Relaxed point defects in Sc6Ni16Si7 (Fm-3m)

Each is one defect in a periodic cell, named by the atoms that it adds and removes. Nearby atoms may have rearranged, and its site needn't be the most stable one. Unless it was free, the lattice is the bulk crystal's, which may come from another functional.

One interstitial He atom (HeNi32Sc12Si14, net moment 1.5 μB), relaxed in r2SCAN with the lattice free:
59
Lattice="-5.6815 0 5.6815 5.6815 0 5.6815 0 11.3735 0" pbc="T T T"
He 0 0 0
Sc 0 2.496 0
Si 0 5.687 0
Sc 0 8.877 0
Ni -1.363 4.339 1.363
Ni 1.363 4.339 1.363
Ni -1.363 7.034 1.363
Ni 1.363 7.034 1.363
Ni -1.916 1.916 1.916
Ni 1.916 1.916 1.916
Ni -1.916 9.457 1.916
Ni 1.916 9.457 1.916
Sc 0 0 2.492
Si -2.841 0 2.841
Si 2.841 0 2.841
Si 0 2.847 2.835
Si -2.841 5.687 2.841
Si 2.841 5.687 2.841
Si 0 8.526 2.835
Sc 0 5.687 3.293
Ni -3.765 1.916 3.765
Ni 3.765 1.916 3.765
Ni -1.925 3.759 3.756
Ni 1.925 3.759 3.756
Ni -1.925 7.614 3.756
Ni 1.925 7.614 3.756
Ni -3.765 9.457 3.765
Ni 3.765 9.457 3.765
Ni -1.352 1.375 4.33
Ni 1.352 1.375 4.33
Ni -4.319 4.339 4.319
Ni 4.319 4.339 4.319
Ni -4.319 7.034 4.319
Ni 4.319 7.034 4.319
Ni -1.352 9.999 4.33
Ni 1.352 9.999 4.33
Sc -3.189 0 5.682
Si 0 0 5.682
Sc 3.189 0 5.682
Si -2.847 2.847 5.682
Si 2.847 2.847 5.682
Sc 0 3.302 5.682
Sc -2.389 5.687 5.682
Sc 2.389 5.687 5.682
Sc 0 8.072 5.682
Si -2.847 8.526 5.682
Si 2.847 8.526 5.682
Ni -1.352 1.375 7.034
Ni 1.352 1.375 7.034
Ni -1.352 9.999 7.034
Ni 1.352 9.999 7.034
Ni -1.925 3.759 7.607
Ni 1.925 3.759 7.607
Ni -1.925 7.614 7.607
Ni 1.925 7.614 7.607
Sc 0 5.687 8.07
Si 0 2.847 8.528
Si 0 8.526 8.528
Sc 0 0 8.871
